Relaxed structures from a DFT study of interstitial F in amorphous Ga-Zn oxide (Ga:Zn = 2:1)

They can include metastable forms and reference structures, such as a clean host or a free molecule. Learned potentials proposed many of the starting structures, and made any amorphous part.

A periodic cell (FGa48O96Zn24, charge -1), relaxed in r2SCAN:
169
Lattice="12.7739 0 0 0 12.7739 0 0 0 12.7739" pbc="T T T"
Ga 8.971 1.654 0.088
Ga 0.876 4.553 0.122
O 7.103 4.91 0.392
O 2.828 11.547 0.438
Ga 3.602 5.557 0.542
Ga 9.125 11.468 0.524
Ga 4.674 11.642 0.461
Ga 4.243 8.51 0.738
O 10.82 7.901 0.904
Zn 3.516 2.914 0.952
Ga 1.964 10.006 1.044
O 0.089 10.011 1.057
O 12.674 0.801 1.188
Ga 11.502 6.227 1.236
Ga 7.098 8.99 1.206
Zn 1.708 0.127 1.35
O 9.794 0.275 1.28
O 7.782 10.656 1.408
O 7.863 2.394 1.464
O 2.215 4.556 1.472
O 3.091 1.308 1.652
Zn 8.358 5.895 1.683
Ga 6.526 3.762 1.802
O 12.606 3.882 1.781
O 10.113 5.132 1.896
O 5.267 12.287 2.048
O 8.256 7.774 2.053
O 5.613 8.396 2.128
Ga 11.278 0.685 2.336
O 3.052 8.943 2.268
O 4.263 5.918 2.373
Ga 9.864 8.501 2.408
O 10.412 10.219 2.39
O 5.027 3.05 2.524
O 12.718 6.493 2.563
O 1.335 11.445 2.719
Ga 11.092 3.846 2.838
Ga 12.314 10.646 2.783
O 7.067 5.133 3.018
Zn 4.387 1.128 3.052
Ga 8.543 1.652 3.051
O 10.375 2.156 3.06
Ga 1.046 4.647 3.066
Zn 3.058 7.215 3.267
Zn 6.052 6.907 3.426
Ga 6.43 11.947 3.41
O 8.149 12.682 3.505
Zn 3.98 4.404 3.612
O 11.481 12.167 3.586
Zn 4.576 9.463 3.68
Zn 9.589 11.396 3.783
O 2.264 3.436 3.86
O 10.379 7.575 3.942
O 12.74 9.266 4.024
O 1.82 6.063 4.146
Ga 12.249 7.428 4.062
O 6.233 10.329 4.151
O 12.085 4.26 4.34
Ga 2.127 11.9 4.294
O 7.755 2.524 4.417
O 5.518 0.418 4.566
O 2.793 0.785 4.684
Zn 7.757 4.394 4.651
O 4.505 7.605 4.663
O 7.411 7.535 4.838
O 3.428 10.679 4.762
Ga 9.111 7.052 5.234
Ga 1.971 2.421 5.311
Zn 7.386 9.417 5.302
O 9.112 10.366 5.325
O 4.544 4.83 5.512
O 9.302 5.232 5.453
O 0.755 11.644 5.543
Zn 7.065 1.139 5.558
O 0.231 1.83 5.779
O 12.601 7.087 5.838
Ga 0.251 9.851 5.766
Ga 1.281 5.921 5.885
Ga 12.045 3.505 6.047
Zn 4.219 0.562 6.159
Ga 4.392 6.596 6.201
O 1.075 4.194 6.424
Ga 12.671 0.181 6.498
F 6.953 4.375 6.455
Ga 3.305 10.303 6.541
O 10.26 2.739 6.559
O 8.203 0.085 6.709
O 3.234 2.53 6.717
Ga 4.919 3.46 6.696
O 1.726 9.334 6.661
Ga 10.165 10.876 6.726
O 10.873 12.61 6.683
O 11.599 9.761 6.844
O 5.734 1.751 6.948
O 9.534 7.788 6.876
O 2.648 6.557 6.951
Ga 9.567 4.447 7.112
Ga 9.569 1.161 7.297
O 11.405 4.821 7.402
Zn 11.471 7.791 7.397
O 4 8.877 7.444
O 6.851 9.58 7.393
O 3.411 11.962 7.365
O 5.663 6.763 7.646
Zn 2.179 3.574 8.029
Ga 2.154 8.062 8
Ga 8.465 8.754 7.997
Zn 7.46 11.544 7.961
Ga 5.561 8.531 8.321
O 9.18 10.465 8.296
O 0.494 12.677 8.253
O 8.271 2.451 8.388
O 5.472 3.922 8.387
Ga 6.62 5.338 8.418
O 8.497 5.26 8.435
O 0.31 8.135 8.612
Ga 6.476 1.941 8.695
O 0.53 2.841 8.774
Ga 2.228 12.113 8.816
Ga 12.186 4.242 8.988
O 10.267 0.923 9.112
O 6.722 0.074 9.181
O 10.69 7.178 9.336
O 7.843 7.816 9.427
Ga 11.844 0.006 9.524
O 2.992 4.322 9.607
O 2.06 10.435 9.553
O 2.745 7.466 9.658
Zn 0.196 9.897 9.66
O 11.45 11.032 9.744
Ga 9.459 2.445 9.808
O 0.374 5.607 9.816
Ga 9.089 6.478 9.779
O 2.702 0.762 9.871
O 10.726 3.744 9.982
O 5.14 9.052 10.022
Ga 12.334 7.226 10.119
Zn 1.289 2.003 10.326
O 5.628 2.226 10.323
Ga 2.222 5.822 10.284
Zn 9.661 10.605 10.324
O 6.425 5.27 10.432
Zn 4.684 3.922 10.494
Zn 4.365 0.87 10.637
Zn 3.158 9.13 10.649
O 7.648 10.659 10.654
Ga 7.013 12.394 10.939
O 12.595 0.748 10.987
O 12.488 8.647 11.241
Ga 6.454 9.398 11.224
O 8.341 2.676 11.293
O 9.106 5.551 11.376
Ga 7.677 4.364 11.483
Zn 10.662 4.383 11.841
O 5.368 12.505 11.761
O 8.434 0.056 12.017
O 0.856 2.948 12.004
Zn 6.267 6.523 11.994
O 2.088 5.774 12.089
O 10.187 10.402 12.227
O 7.259 8.144 12.282
O 12.08 5.547 12.418
Ga 12.272 1.778 12.467
O 4.402 4.048 12.497
O 2.7 8.94 12.482
O 10.612 2.561 12.645
O 4.546 6.962 12.563
Ga 11.588 9.287 12.687
O 5.355 9.933 12.763

A periodic cell (FGa48O96Zn24, charge -1), relaxed in HSE06:
169
Lattice="12.7739 0 0 0 12.7739 0 0 0 12.7739" pbc="T T T"
Ga 8.968 1.652 0.086
Ga 0.876 4.543 0.125
O 7.111 4.901 0.388
Ga 3.601 5.55 0.536
O 2.836 11.534 0.459
Ga 9.122 11.469 0.507
Ga 4.677 11.642 0.466
Ga 4.253 8.508 0.739
O 10.841 7.893 0.911
Zn 3.502 2.929 0.978
Ga 1.973 9.994 1.041
O 0.101 10.005 1.063
O 12.672 0.801 1.186
Ga 7.109 8.975 1.199
O 9.794 0.268 1.267
Ga 11.513 6.218 1.25
Zn 1.711 0.122 1.362
O 7.804 10.631 1.389
O 7.863 2.389 1.463
O 2.213 4.55 1.47
O 3.108 1.293 1.634
Zn 8.368 5.88 1.687
Ga 6.531 3.76 1.798
O 12.612 3.885 1.795
O 10.125 5.128 1.911
O 8.273 7.764 2.032
O 5.295 12.293 2.038
O 5.624 8.393 2.12
Ga 11.274 0.676 2.324
O 3.063 8.94 2.265
O 4.254 5.912 2.364
Ga 9.873 8.491 2.402
O 10.428 10.201 2.402
O 5.035 3.055 2.521
O 12.715 6.492 2.58
O 1.33 11.45 2.735
Ga 11.1 3.836 2.843
Ga 12.32 10.641 2.787
Zn 4.407 1.128 3.031
Ga 8.547 1.643 3.043
O 10.375 2.149 3.039
O 7.07 5.126 3.012
Ga 1.049 4.641 3.071
Zn 3.065 7.207 3.264
Zn 6.062 6.916 3.425
Ga 6.428 11.952 3.418
O 8.148 12.677 3.487
Zn 3.98 4.406 3.615
O 11.477 12.163 3.57
Zn 4.567 9.463 3.69
Zn 9.59 11.389 3.774
O 2.262 3.432 3.864
O 10.379 7.578 3.943
O 12.745 9.267 4.033
O 1.824 6.053 4.143
Ga 12.244 7.435 4.066
O 6.222 10.336 4.15
O 12.083 4.242 4.346
Ga 2.119 11.904 4.306
O 7.772 2.515 4.409
O 5.518 0.42 4.565
Zn 7.763 4.384 4.647
O 2.784 0.785 4.695
O 4.508 7.6 4.663
O 7.424 7.548 4.824
O 3.414 10.682 4.777
Ga 9.112 7.057 5.232
Ga 1.971 2.421 5.316
Zn 7.383 9.428 5.298
O 9.103 10.386 5.331
O 4.538 4.83 5.519
O 9.296 5.24 5.457
O 0.745 11.651 5.549
Zn 7.058 1.151 5.558
O 0.237 1.834 5.8
O 12.604 7.082 5.833
Ga 0.252 9.86 5.768
Ga 1.282 5.921 5.877
Ga 12.049 3.504 6.053
Zn 4.21 0.573 6.161
Ga 4.389 6.592 6.198
O 1.075 4.2 6.425
F 6.942 4.372 6.437
Ga 12.666 0.185 6.507
O 10.258 2.744 6.567
Ga 3.295 10.314 6.553
O 8.201 0.103 6.716
O 3.236 2.542 6.715
Ga 4.92 3.467 6.704
O 1.718 9.35 6.676
Ga 10.161 10.879 6.728
O 10.871 12.61 6.692
O 11.591 9.764 6.826
O 2.644 6.575 6.935
O 9.527 7.799 6.868
O 5.728 1.758 6.951
Ga 9.575 4.454 7.106
Ga 9.571 1.166 7.302
O 11.409 4.809 7.405
Zn 11.468 7.802 7.387
O 6.848 9.578 7.395
O 3.402 11.969 7.374
O 3.991 8.892 7.453
O 5.659 6.77 7.642
Zn 2.18 3.583 8.03
Ga 2.148 8.065 7.995
Ga 8.459 8.754 7.992
Zn 7.467 11.55 7.958
Ga 5.553 8.537 8.314
O 9.175 10.46 8.293
O 0.488 12.685 8.259
O 8.268 2.443 8.399
O 5.479 3.937 8.381
Ga 6.619 5.349 8.419
O 8.494 5.257 8.422
O 0.305 8.147 8.607
Ga 6.479 1.933 8.693
O 0.54 2.86 8.79
Ga 2.221 12.12 8.823
Ga 12.187 4.249 8.994
O 10.27 0.933 9.11
O 6.721 0.069 9.188
O 10.688 7.174 9.325
O 7.851 7.804 9.413
Ga 11.836 0.007 9.524
O 3.002 4.356 9.594
O 2.054 10.452 9.568
O 2.722 7.473 9.656
Zn 0.196 9.903 9.676
O 11.446 11.038 9.741
Ga 9.458 2.449 9.808
O 0.364 5.619 9.822
Ga 9.091 6.471 9.766
O 2.697 0.754 9.886
O 10.728 3.742 9.977
O 5.146 9.048 10.018
Ga 12.328 7.24 10.1
Zn 1.275 1.99 10.332
O 5.609 2.225 10.298
Ga 2.212 5.83 10.288
Zn 9.664 10.593 10.329
O 6.433 5.267 10.43
Zn 4.681 3.926 10.491
Zn 4.368 0.859 10.638
Zn 3.157 9.133 10.644
O 7.646 10.655 10.667
Ga 7.01 12.387 10.942
O 12.579 0.746 10.987
O 12.473 8.645 11.239
Ga 6.444 9.404 11.23
O 8.344 2.68 11.292
O 9.109 5.544 11.359
Ga 7.683 4.366 11.478
Zn 10.666 4.38 11.836
O 5.369 12.496 11.761
O 8.426 0.058 12.015
O 0.847 2.94 12.012
Zn 6.258 6.516 11.993
O 2.087 5.761 12.089
O 10.2 10.401 12.232
O 7.243 8.142 12.274
O 12.082 5.528 12.44
Ga 12.267 1.771 12.467
O 4.397 4.044 12.497
O 2.711 8.938 12.483
O 10.608 2.551 12.634
O 4.543 6.959 12.572
Ga 11.596 9.284 12.697
O 5.352 9.935 12.764

A periodic cell (Ga48O96Zn24), relaxed in r2SCAN:
168
Lattice="12.7739 0 0 0 12.7739 0 0 0 12.7739" pbc="T T T"
Ga 8.941 1.673 0.105
Ga 0.881 4.543 0.123
O 7.12 4.946 0.35
O 2.783 11.58 0.429
Ga 4.624 11.716 0.382
Ga 9.089 11.486 0.547
Ga 3.612 5.582 0.587
Ga 4.216 8.551 0.727
O 10.809 7.898 0.969
Zn 3.409 2.949 1.111
O 0.046 10.025 1.064
Ga 1.929 10.033 1.054
O 12.631 0.819 1.218
Ga 7.095 9.023 1.238
O 9.774 0.284 1.278
Ga 11.511 6.229 1.257
Zn 1.657 0.135 1.363
O 7.81 2.43 1.458
O 2.195 4.599 1.5
O 7.727 10.717 1.468
O 3.033 1.301 1.747
Ga 6.416 3.796 1.696
Zn 8.358 5.892 1.695
O 12.606 3.881 1.799
O 10.108 5.125 1.878
O 5.318 12.367 1.93
O 8.227 7.778 2.067
O 5.585 8.42 2.1
O 3.03 8.967 2.272
Ga 11.229 0.693 2.36
O 4.242 5.951 2.405
O 10.362 10.191 2.449
Ga 9.84 8.463 2.49
O 5.007 3.057 2.572
O 12.698 6.481 2.615
O 1.304 11.428 2.727
Ga 11.08 3.839 2.83
Ga 12.27 10.632 2.795
Zn 4.436 1.107 3.028
O 6.998 5.146 2.951
Ga 8.475 1.73 3.074
O 10.317 2.175 3.066
Ga 1.016 4.678 3.101
Ga 6.486 11.896 3.247
Zn 3.016 7.259 3.286
Zn 6.012 6.935 3.402
O 8.147 12.739 3.526
Zn 3.981 4.434 3.642
O 11.459 12.167 3.596
Zn 4.563 9.487 3.672
Zn 9.574 11.424 3.821
O 2.26 3.481 3.909
O 10.294 7.453 4.01
O 12.655 9.239 4.038
Ga 12.176 7.395 4.114
O 6.26 10.313 4.063
O 1.83 6.071 4.182
Ga 2.106 11.907 4.288
O 12.034 4.288 4.351
O 5.523 0.319 4.495
O 7.654 2.539 4.48
Zn 7.531 4.393 4.607
O 2.784 0.777 4.742
O 4.483 7.63 4.67
O 3.436 10.712 4.755
O 7.344 7.536 4.855
Ga 1.962 2.402 5.317
Ga 9.002 6.977 5.329
Zn 7.367 9.433 5.29
O 9.091 10.366 5.341
Zn 7.053 1.004 5.505
O 4.848 4.852 5.461
O 0.754 11.618 5.553
O 8.865 5.152 5.698
O 0.236 1.83 5.794
Ga 0.221 9.83 5.766
Ga 1.272 5.935 5.914
O 12.569 7.068 5.88
Ga 12.005 3.505 6.048
Zn 4.267 0.434 6.087
Ga 4.433 6.613 6.198
O 10.277 2.662 6.425
Ga 12.682 0.17 6.498
O 0.994 4.235 6.485
Ga 3.254 10.3 6.52
Ga 4.877 3.406 6.63
O 1.715 9.269 6.595
O 8.216 0.084 6.718
O 3.201 2.642 6.726
Ga 10.156 10.835 6.744
O 10.893 12.556 6.673
O 5.692 1.694 6.882
O 9.495 7.792 6.903
O 11.594 9.734 6.878
O 2.692 6.519 6.955
Ga 9.632 1.121 7.238
Ga 9.437 4.231 7.232
O 11.272 4.731 7.442
Zn 11.449 7.78 7.431
O 3.965 8.897 7.439
O 6.826 9.625 7.41
O 3.398 11.946 7.362
O 5.648 6.83 7.682
O 6.002 3.959 7.95
Ga 2.166 8.056 7.99
Ga 8.416 8.76 8.013
Zn 7.485 11.585 8.013
Zn 2.171 3.64 8.062
O 8.424 2.584 8.269
Ga 5.515 8.613 8.329
O 9.171 10.452 8.319
O 0.477 12.68 8.265
O 8.472 5.277 8.517
Ga 6.559 2.087 8.564
Ga 6.621 5.538 8.596
O 0.336 8.142 8.624
O 0.575 2.878 8.834
Ga 2.217 12.116 8.813
Ga 12.184 4.251 8.99
O 10.261 0.911 9.087
O 6.846 0.244 9.173
O 10.741 7.18 9.335
O 7.822 7.778 9.434
O 3.194 4.442 9.513
O 2.036 10.442 9.544
Ga 11.828 12.761 9.535
O 2.758 7.498 9.662
Zn 0.178 9.894 9.674
Ga 9.503 2.436 9.81
O 0.419 5.606 9.802
Ga 9.145 6.499 9.776
O 11.429 11.022 9.782
O 2.692 0.762 9.864
O 10.768 3.724 10.038
O 5.109 9.106 10.033
O 5.561 2.391 10.109
Ga 12.382 7.228 10.134
Ga 2.276 5.838 10.252
Zn 9.633 10.606 10.348
Zn 1.259 1.953 10.359
Zn 4.413 0.953 10.474
O 6.344 5.285 10.48
O 7.6 10.715 10.605
Zn 4.643 3.968 10.712
Zn 3.125 9.168 10.657
Ga 7.013 12.466 10.918
O 12.54 0.755 11.005
O 8.314 2.676 11.241
Ga 6.408 9.475 11.242
O 12.461 8.646 11.268
Ga 7.701 4.391 11.444
O 9.12 5.578 11.379
O 5.334 12.58 11.672
Zn 10.668 4.407 11.875
O 8.405 0.074 12.04
O 0.86 2.919 12.043
O 2.16 5.674 12.052
Zn 6.297 6.578 12.071
O 7.247 8.229 12.292
O 10.114 10.375 12.258
O 12.109 5.566 12.434
Ga 12.235 1.786 12.491
O 2.66 8.955 12.489
O 4.539 6.98 12.576
O 10.577 2.584 12.668
O 4.481 4.02 12.676
Ga 11.543 9.278 12.711
O 5.3 9.998 12.742
